Relaxed structures: P-4m2 AlInP2(100) [zincblende (110)] on Cmcm Al2TiO5(010)

3 cells of AlInP2(100) on 2 of Al2TiO5(010), with [011] along [100]; the film is strained by +3.3% and −1.8% in the plane and −0.5% along its normal. The learned potential PET-MAD placed the film on the substrate, for up to three pairs of terminations. DFT then relaxed up to 6 Å on each side of the interface, with the rest of the substrate held and the rest of the film rigid, and the same atoms of each slab alone.

The interface (47 Al, 15 In, 80 O, 30 P and 16 Ti atoms), relaxed in r2SCAN+rVV10:
188
Lattice="7.1802 0 0 0 9.6411 0 0 0 50.4" pbc="T T F"
O 3.589 0.972 6.514
O 7.179 0.972 6.514
O 3.586 3.851 6.511
O 7.177 3.851 6.511
Ti 3.589 2.413 7.536
Ti 7.179 2.413 7.536
Al 3.589 5.256 7.588
Al 7.179 5.256 7.588
Al 0 9.207 7.592
Al 3.59 9.207 7.592
O 1.794 5.519 7.782
O 5.384 5.519 7.782
O 1.795 8.951 7.786
O 5.385 8.951 7.786
O 3.589 7.234 8.237
O 7.179 7.234 8.237
O 1.794 2.412 8.473
O 5.384 2.412 8.473
O 3.589 0.617 9.098
O 7.179 0.617 9.098
O 3.589 4.205 9.095
O 7.179 4.205 9.095
Ti 1.795 7.231 9.056
Ti 5.385 7.231 9.056
Al 1.793 0.648 9.468
Al 5.384 0.648 9.468
Al 1.793 4.171 9.467
Al 5.383 4.171 9.467
O 1.794 5.931 10.328
O 5.384 5.931 10.328
O 1.793 8.529 10.33
O 5.383 8.529 10.33
O 1.794 1.138 11.203
O 5.384 1.138 11.203
O 1.794 3.681 11.202
O 5.384 3.681 11.202
Al 1.795 5.361 12.077
Al 5.385 5.361 12.077
Al 1.795 9.101 12.077
Al 5.385 9.101 12.077
Ti 1.795 2.41 12.492
Ti 5.385 2.41 12.492
O 0 5.46 12.513
O 3.59 5.46 12.513
O 0 9.002 12.513
O 3.59 9.002 12.513
O 1.795 7.231 12.955
O 5.385 7.231 12.955
O 0 2.41 13.242
O 3.59 2.41 13.242
O 1.795 0.639 13.684
O 5.385 0.639 13.684
O 1.795 4.182 13.684
O 5.385 4.182 13.684
Ti 0 7.231 13.705
Ti 3.59 7.231 13.705
Al 0 0.54 14.121
Al 3.59 0.54 14.121
Al 0 4.28 14.121
Al 3.59 4.28 14.121
O 0 5.948 15.015
O 3.59 5.948 15.015
O 0 8.514 15.015
O 3.59 8.514 15.015
O 0 1.127 15.846
O 3.59 1.127 15.846
O 0 3.693 15.846
O 3.59 3.693 15.846
Al 0 5.361 16.74
Al 3.59 5.361 16.74
Al 0 9.101 16.74
Al 3.59 9.101 16.74
Ti 0 2.41 17.156
Ti 3.59 2.41 17.156
O 1.795 5.46 17.177
O 5.385 5.46 17.177
O 1.795 9.002 17.177
O 5.385 9.002 17.177
O 0 7.231 17.619
O 3.59 7.231 17.619
O 1.795 2.41 17.906
O 5.385 2.41 17.906
O 0 0.639 18.348
O 3.59 0.639 18.348
O 0 4.182 18.348
O 3.59 4.182 18.348
Ti 1.795 7.231 18.369
Ti 5.385 7.231 18.369
Al 1.795 0.54 18.785
Al 5.385 0.54 18.785
Al 1.795 4.28 18.785
Al 5.385 4.28 18.785
O 1.767 5.952 19.645
O 5.383 5.945 19.68
O 1.845 8.513 19.673
O 5.369 8.487 19.715
O 1.773 1.107 20.512
O 1.752 3.723 20.492
O 5.41 3.66 20.482
O 5.416 1.083 20.551
Al 5.292 5.3 21.381
Al 1.836 5.469 21.385
Al 1.828 9 21.431
Al 5.398 9.052 21.473
Ti 1.776 2.445 21.762
Ti 5.4 2.423 21.807
O 3.587 5.429 21.766
O 7.09 5.483 21.847
O 0.011 8.973 21.922
O 3.614 9.039 22.034
O 1.668 7.208 22.095
O 3.591 2.342 22.407
O 7.174 2.554 22.564
O 5.421 7.415 22.658
O 1.763 0.753 22.972
O 5.288 4.178 23.008
O 1.78 4.268 22.998
Ti 0.106 7.168 23.024
O 5.475 0.679 23.13
Al 3.574 0.754 23.218
Al 7.141 4.283 23.26
Al 0.09 0.454 23.548
Al 3.491 4.737 23.486
Ti 4.174 7.886 24.083
O 3.295 6.44 24.239
O 0.534 8.375 24.347
O 6.993 5.468 24.555
O 3.539 0.072 24.849
P 3.727 3.811 25.693
P 0.651 1.251 25.836
Al 5.855 5.205 25.938
Al 3.054 1.398 26.026
P 5.469 7.521 26.114
Al 0.441 8.549 26.127
In 2.174 4.875 27.557
P 1.739 7.444 27.805
In 6.582 1.901 27.912
P 6.828 4.386 27.927
P 4.177 1.075 28.044
In 4.115 8.23 28.084
P 0.821 0.97 29.833
P 3.285 4.25 29.805
Al 0.72 8.223 29.849
Al 3.061 1.889 29.933
Al 5.575 5.043 29.857
P 5.64 7.393 29.905
P 4.23 1.116 31.857
In 6.699 1.805 31.861
P 6.623 4.33 31.857
In 1.912 5.018 31.861
P 1.837 7.543 31.857
In 4.305 8.232 31.861
Al 3.123 1.826 33.848
Al 5.517 5.04 33.848
Al 0.73 8.254 33.848
P 0.861 0.974 33.85
P 3.254 4.187 33.85
P 5.648 7.401 33.85
P 4.23 1.116 35.838
In 6.699 1.805 35.842
P 6.623 4.33 35.838
In 1.912 5.018 35.842
P 1.837 7.543 35.838
In 4.305 8.232 35.842
P 0.861 0.974 37.831
Al 3.123 1.826 37.829
P 3.254 4.187 37.831
Al 5.517 5.04 37.829
P 5.648 7.401 37.831
Al 0.73 8.254 37.829
P 4.202 1.121 39.831
In 6.68 1.805 39.789
P 6.595 4.335 39.831
In 1.893 5.019 39.789
P 1.809 7.549 39.831
In 4.287 8.232 39.789
P 0.848 0.998 41.824
P 3.241 4.211 41.824
P 5.635 7.425 41.824
Al 3.113 1.851 41.862
Al 5.507 5.065 41.862
Al 0.72 8.279 41.862
In 6.336 2.026 43.354
In 1.549 5.239 43.354
In 3.942 8.453 43.354
P 4.069 1.211 43.934
P 6.463 4.425 43.934
P 1.676 7.639 43.934

The strained slab of P-4m2 AlInP2(100) [zincblende (110)] alone (15 Al, 15 In and 30 P atoms), relaxed in r2SCAN+rVV10:
60
Lattice="7.1802 0 0 0 9.6411 0 0 0 32" pbc="T T F"
P 0.793 1.075 6.867
P 3.185 4.29 6.866
P 5.578 7.503 6.865
Al 2.823 2.079 7.534
Al 5.215 5.292 7.534
Al 0.428 8.505 7.534
In 6.716 1.833 8.969
In 1.928 5.047 8.969
In 4.322 8.261 8.969
P 4.254 1.131 9.127
P 6.647 4.345 9.128
P 1.86 7.559 9.128
P 0.843 1.024 11.042
P 3.236 4.238 11.042
P 5.63 7.451 11.043
Al 3.112 1.868 11.096
Al 5.506 5.081 11.096
Al 0.72 8.295 11.096
P 4.231 1.138 13.058
In 6.699 1.827 13.061
P 6.624 4.352 13.058
In 1.912 5.041 13.061
P 1.837 7.566 13.058
In 4.306 8.254 13.061
Al 3.124 1.849 15.048
Al 5.517 5.062 15.048
Al 0.731 8.276 15.048
P 0.861 0.996 15.051
P 3.255 4.21 15.051
P 5.648 7.423 15.051
P 4.231 1.138 17.039
In 6.699 1.827 17.042
P 6.624 4.352 17.039
In 1.912 5.041 17.042
P 1.837 7.566 17.039
In 4.306 8.254 17.042
P 0.861 0.996 19.032
Al 3.124 1.849 19.029
P 3.255 4.21 19.032
Al 5.517 5.062 19.029
P 5.648 7.423 19.032
Al 0.731 8.276 19.029
P 4.202 1.144 21.031
In 6.681 1.827 20.99
P 6.596 4.357 21.031
In 1.894 5.041 20.99
P 1.809 7.571 21.031
In 4.287 8.255 20.99
P 0.849 1.02 23.024
P 3.242 4.234 23.024
P 5.635 7.447 23.024
Al 3.114 1.874 23.062
Al 5.507 5.087 23.062
Al 0.72 8.301 23.062
In 6.336 2.048 24.555
In 1.55 5.262 24.555
In 3.943 8.475 24.555
P 4.07 1.234 25.135
P 6.463 4.447 25.135
P 1.677 7.661 25.135

The interface (47 Al, 15 In, 80 O, 30 P and 16 Ti atoms), relaxed in r2SCAN+rVV10:
188
Lattice="7.1802 0 0 0 9.6411 0 0 0 51.2" pbc="T T F"
O 3.589 0.972 6.69
O 7.179 0.972 6.69
O 3.586 3.851 6.687
O 7.177 3.851 6.687
Ti 3.589 2.413 7.712
Ti 7.179 2.413 7.712
Al 3.589 5.256 7.764
Al 7.179 5.256 7.764
Al 0 9.207 7.768
Al 3.59 9.207 7.768
O 1.794 5.519 7.957
O 5.384 5.519 7.957
O 1.795 8.951 7.962
O 5.385 8.951 7.962
O 3.589 7.234 8.412
O 7.179 7.234 8.412
O 1.794 2.412 8.649
O 5.384 2.412 8.649
Ti 1.795 7.231 9.232
Ti 5.385 7.231 9.232
O 3.589 0.617 9.274
O 7.179 0.617 9.274
O 3.589 4.205 9.271
O 7.179 4.205 9.271
Al 1.793 0.648 9.643
Al 5.384 0.648 9.643
Al 1.793 4.171 9.643
Al 5.383 4.171 9.643
O 1.794 5.931 10.504
O 5.384 5.931 10.504
O 1.793 8.529 10.506
O 5.383 8.529 10.506
O 1.794 1.138 11.378
O 5.384 1.138 11.378
O 1.794 3.681 11.378
O 5.384 3.681 11.378
Al 1.795 5.361 12.252
Al 5.385 5.361 12.252
Al 1.795 9.101 12.252
Al 5.385 9.101 12.252
Ti 1.795 2.41 12.668
Ti 5.385 2.41 12.668
O 0 5.46 12.689
O 3.59 5.46 12.689
O 0 9.002 12.689
O 3.59 9.002 12.689
O 1.795 7.231 13.131
O 5.385 7.231 13.131
O 0 2.41 13.418
O 3.59 2.41 13.418
O 1.795 0.639 13.86
O 5.385 0.639 13.86
O 1.795 4.182 13.86
O 5.385 4.182 13.86
Ti 0 7.231 13.881
Ti 3.59 7.231 13.881
Al 0 0.54 14.297
Al 3.59 0.54 14.297
Al 0 4.28 14.297
Al 3.59 4.28 14.297
O 0 5.948 15.191
O 3.59 5.948 15.191
O 0 8.514 15.191
O 3.59 8.514 15.191
O 0 1.127 16.022
O 3.59 1.127 16.022
O 0 3.693 16.022
O 3.59 3.693 16.022
Al 0 5.361 16.916
Al 3.59 5.361 16.916
Al 0 9.101 16.916
Al 3.59 9.101 16.916
Ti 0 2.41 17.332
Ti 3.59 2.41 17.332
O 1.795 5.46 17.353
O 5.385 5.46 17.353
O 1.795 9.002 17.353
O 5.385 9.002 17.353
O 0 7.231 17.795
O 3.59 7.231 17.795
O 1.795 2.41 18.082
O 5.385 2.41 18.082
O 0 0.639 18.524
O 3.59 0.639 18.524
O 0 4.182 18.524
O 3.59 4.182 18.524
Ti 1.795 7.231 18.545
Ti 5.385 7.231 18.545
Al 1.795 0.54 18.96
Al 5.385 0.54 18.96
Al 1.795 4.28 18.96
Al 5.385 4.28 18.96
O 1.788 5.955 19.839
O 5.375 5.958 19.841
O 1.818 8.507 19.848
O 5.339 8.509 19.844
O 1.797 1.121 20.703
O 5.352 1.122 20.714
O 1.776 3.704 20.699
O 5.369 3.71 20.705
Al 1.781 5.433 21.56
Al 5.35 5.437 21.569
Al 1.794 9.047 21.581
Al 5.332 9.033 21.568
O 7.16 5.44 21.949
O 7.14 9.06 21.908
Ti 1.78 2.416 21.994
Ti 5.346 2.418 21.998
O 3.561 5.424 21.966
O 3.577 9.074 22.061
O 5.339 7.209 22.517
O 1.783 7.27 22.495
O 3.563 2.448 22.782
O 7.153 2.429 22.787
O 1.77 4.118 23.228
O 1.751 0.681 23.252
O 5.353 0.757 23.301
O 5.366 4.178 23.252
Al 7.136 0.466 23.434
Ti 3.553 7.24 23.433
Ti 7.158 7.231 23.355
Al 3.558 4.365 23.51
Al 7.169 4.377 23.461
Al 3.553 0.528 23.638
O 7.037 8.619 24.389
O 0.169 5.824 24.501
O 3.432 5.856 24.491
O 3.588 8.638 24.616
P 3.171 1.815 26.343
P 5.425 4.994 26.639
P 0.81 8.374 26.838
In 3.198 8.965 26.845
In 0.533 5.94 26.872
In 5.403 2.605 27.137
Al 2.114 2.489 28.474
P 2.184 4.851 28.513
Al 4.454 5.671 28.646
P 4.686 8.046 28.644
P 7.053 1.613 28.69
Al 6.945 8.887 28.79
P 3.172 1.781 30.554
In 0.887 5.621 30.597
In 3.29 8.889 30.62
In 5.648 2.486 30.672
P 5.568 4.999 30.652
P 0.844 8.146 30.74
P 7.002 1.632 32.632
Al 2.085 2.485 32.629
P 2.216 4.846 32.632
Al 4.478 5.699 32.629
P 4.609 8.06 32.632
Al 6.872 8.913 32.629
P 3.191 1.775 34.619
In 5.66 2.463 34.623
P 5.585 4.989 34.619
In 0.873 5.677 34.623
P 0.798 8.202 34.619
In 3.267 8.891 34.623
P 7.002 1.632 36.613
Al 2.085 2.485 36.61
P 2.216 4.846 36.613
Al 4.478 5.699 36.61
P 4.609 8.06 36.613
Al 6.872 8.913 36.61
P 3.191 1.775 38.6
In 5.66 2.463 38.604
P 5.585 4.989 38.6
In 0.873 5.677 38.604
P 0.798 8.202 38.6
In 3.267 8.891 38.604
P 6.986 1.66 40.621
Al 2.076 2.503 40.563
P 2.199 4.873 40.621
Al 4.47 5.717 40.563
P 4.593 8.087 40.621
Al 6.863 8.931 40.563
P 3.216 1.767 42.533
P 5.61 4.981 42.533
P 0.823 8.195 42.533
In 5.678 2.469 42.693
In 0.891 5.683 42.693
In 3.285 8.897 42.693
Al 1.783 2.714 44.127
Al 4.177 5.928 44.127
Al 6.57 9.141 44.127
P 6.933 1.712 44.796
P 2.146 4.925 44.796
P 4.539 8.139 44.796

The strained slab of P-4m2 AlInP2(100) [zincblende (110)] alone (15 Al, 15 In and 30 P atoms), relaxed in r2SCAN+rVV10:
60
Lattice="7.1802 0 0 0 9.6411 0 0 0 32" pbc="T T F"
P 2.892 1.97 6.864
P 5.285 5.184 6.863
P 0.498 8.397 6.863
In 5.17 2.78 7.429
In 0.383 5.993 7.43
In 2.776 9.207 7.43
Al 1.943 2.597 8.934
Al 4.337 5.81 8.934
Al 6.73 9.024 8.934
P 6.852 1.752 8.975
P 2.066 4.965 8.975
P 4.459 8.18 8.975
P 3.02 1.882 10.971
In 5.499 2.567 10.998
P 5.413 5.096 10.971
In 0.712 5.781 10.998
P 0.626 8.309 10.971
In 3.105 8.995 10.998
P 6.852 1.738 12.971
Al 1.934 2.591 12.969
P 2.065 4.951 12.971
Al 4.328 5.804 12.969
P 4.458 8.165 12.971
Al 6.721 9.018 12.969
P 3.041 1.88 14.959
In 5.51 2.569 14.962
P 5.434 5.094 14.959
In 0.723 5.782 14.962
P 0.647 8.307 14.959
In 3.116 8.996 14.962
Al 1.934 2.591 16.95
Al 4.328 5.804 16.95
Al 6.721 9.018 16.95
P 6.852 1.738 16.952
P 2.065 4.951 16.952
P 4.458 8.165 16.952
P 3.041 1.88 18.94
In 5.51 2.569 18.943
P 5.434 5.094 18.94
In 0.723 5.782 18.943
P 0.647 8.307 18.94
In 3.116 8.996 18.943
Al 1.926 2.608 20.903
Al 4.319 5.822 20.903
Al 6.713 9.036 20.903
P 6.835 1.765 20.961
P 2.049 4.979 20.961
P 4.442 8.192 20.961
P 3.066 1.873 22.873
P 5.459 5.086 22.873
P 0.672 8.3 22.873
In 5.528 2.575 23.033
In 0.741 5.788 23.033
In 3.134 9.002 23.033
Al 1.633 2.819 24.467
Al 4.027 6.033 24.467
Al 6.42 9.247 24.467
P 6.782 1.817 25.136
P 1.995 5.03 25.136
P 4.389 8.244 25.136
